Relaxed structures from a DFT study of Au on Zn's site in ZnO (P63mc)

They can include metastable forms, forms that only their symmetry keeps from distorting, and reference structures, such as a clean host or a free molecule. Many lattices were held, and may come from another functional. Learned potentials proposed many of the starting structures, and made any amorphous part.

A supercell with the defect (1 Au, 70 O and 69 Zn atoms, charge +2, net moment 1 μB), relaxed in HSE06:
140
Lattice="0 11.2078 -5.2115 8.0885 -8.4059 -5.2115 -8.0885 -8.4059 -5.2115" pbc="T T T"
O -0.003 -9.365 -13.653
O -0.007 -3.758 -13.641
Zn -0.042 -7.497 -13.08
Zn 1.618 -4.721 -13.127
Zn -1.637 -4.656 -12.991
Zn -3.204 -1.885 -13.036
Zn 0.015 -1.877 -13.002
Zn 3.22 -1.877 -13.002
O 0.004 -13.081 -11.057
O 1.618 -10.287 -11.056
O 0.011 -7.472 -11.114
O 3.224 -7.472 -11.114
O 1.618 -4.718 -11.15
O -3.212 -1.871 -11.06
O -1.552 0.93 -11.064
O 4.787 0.93 -11.063
O -1.608 -10.272 -11.049
O -3.244 -7.464 -11.034
O -1.617 -4.671 -11.032
O 0.018 -1.883 -11.024
O 3.218 -1.883 -11.024
O 1.618 0.91 -11.043
O -4.573 0.976 -10.952
Au -6.47 1.593 -10.74
Zn 0.028 -3.769 -10.454
Zn 3.208 -3.768 -10.454
Zn -0.106 -14.897 -10.377
Zn -1.613 -12.132 -10.425
Zn 1.618 -12.141 -10.414
Zn 0.015 -9.331 -10.442
Zn 1.618 -6.554 -10.438
Zn -1.599 -6.546 -10.442
Zn -3.225 -3.739 -10.413
Zn -4.8 -0.983 -10.389
Zn -1.597 -0.931 -10.429
Zn 1.618 -0.939 -10.38
Zn 4.833 -0.931 -10.428
Zn 0.04 1.887 -10.428
Zn 3.194 1.887 -10.428
Zn -3.017 1.977 -10.337
Zn 6.252 1.978 -10.337
O -6.47 1.744 -8.711
O -3.194 -9.329 -8.456
O 0.023 -9.33 -8.466
O 3.213 -9.33 -8.465
O -1.603 -6.542 -8.463
O 1.618 -6.533 -8.471
O 4.838 -6.542 -8.463
O -6.471 -3.751 -8.454
O 0.009 -3.755 -8.468
O 3.226 -3.755 -8.468
O -1.615 4.671 -8.453
O 4.85 4.671 -8.453
O 1.618 -12.156 -8.441
O -1.599 -12.149 -8.444
O -4.866 -6.58 -8.43
O -3.239 -3.751 -8.439
O 6.474 -3.751 -8.44
O -4.85 -0.959 -8.442
O -1.63 -0.929 -8.446
O 1.618 -0.928 -8.354
O 4.866 -0.929 -8.446
O -3.201 1.886 -8.397
O -0.003 1.89 -8.446
O 3.239 1.89 -8.446
O 6.436 1.886 -8.397
O -4.847 4.648 -8.429
O 1.617 4.692 -8.434
Zn -0.046 -1.907 -7.872
Zn 3.281 -1.906 -7.872
Zn -4.811 0.909 -7.868
Zn 1.618 0.995 -7.853
Zn -4.664 -10.347 -7.797
Zn -1.562 -10.278 -7.829
Zn 1.618 -10.286 -7.819
Zn 4.798 -10.278 -7.829
Zn -3.204 -7.463 -7.823
Zn 0.013 -7.471 -7.827
Zn 3.222 -7.471 -7.827
Zn -4.856 -4.679 -7.825
Zn -1.612 -4.68 -7.834
Zn 1.618 -4.682 -7.816
Zn 4.847 -4.68 -7.834
Zn -6.47 -1.887 -7.812
Zn -3.232 -1.888 -7.808
Zn 6.468 -1.888 -7.809
Zn -1.59 0.927 -7.793
Zn 4.826 0.927 -7.793
Zn -3.216 3.749 -7.78
Zn 0.001 3.755 -7.81
Zn 3.234 3.755 -7.81
Zn -1.649 6.521 -7.825
Zn 1.618 6.551 -7.814
O 4.853 -4.644 -5.85
O 0.016 -7.461 -5.847
O 3.219 -7.461 -5.847
O -3.193 -7.433 -5.845
O 6.428 -7.432 -5.845
O -6.471 -7.316 -5.776
O -4.857 -4.676 -5.845
O 1.618 -4.654 -5.835
O -1.618 -4.644 -5.85
O -3.245 -1.866 -5.837
O -0.02 -1.868 -5.837
O 3.256 -1.868 -5.836
O -1.609 0.942 -5.823
O 1.618 0.963 -5.825
O -3.236 3.735 -5.82
O 0.005 3.757 -5.83
O 3.231 3.757 -5.83
O -1.641 6.536 -5.848
O 1.618 6.612 -5.83
Zn 1.618 -0.928 -5.699
O -0.279 9.383 -5.741
Zn -4.748 -6.492 -5.166
Zn -1.57 -6.496 -5.216
Zn 1.617 -6.523 -5.203
Zn 4.805 -6.497 -5.216
Zn -3.24 -3.726 -5.213
Zn -0.002 -3.743 -5.215
Zn 3.237 -3.742 -5.215
Zn -4.868 -0.925 -5.23
Zn -1.647 -0.92 -5.224
Zn 4.883 -0.92 -5.223
Zn -3.254 1.86 -5.23
Zn -0.014 1.897 -5.203
Zn 3.249 1.896 -5.202
Zn -1.628 4.668 -5.201
Zn 1.618 4.703 -5.218
Zn -0.053 7.423 -5.178
O -3.255 -3.743 -3.233
O -0.014 -3.74 -3.227
O 3.25 -3.74 -3.227
O -1.659 -0.923 -3.245
O 0.012 1.826 -3.218
Zn -0.189 -1.941 -2.585
Zn -1.649 0.943 -2.611
Zn 1.618 0.963 -2.586
Zn 0.002 3.727 -2.614
O 1.618 -1.073 -2.333
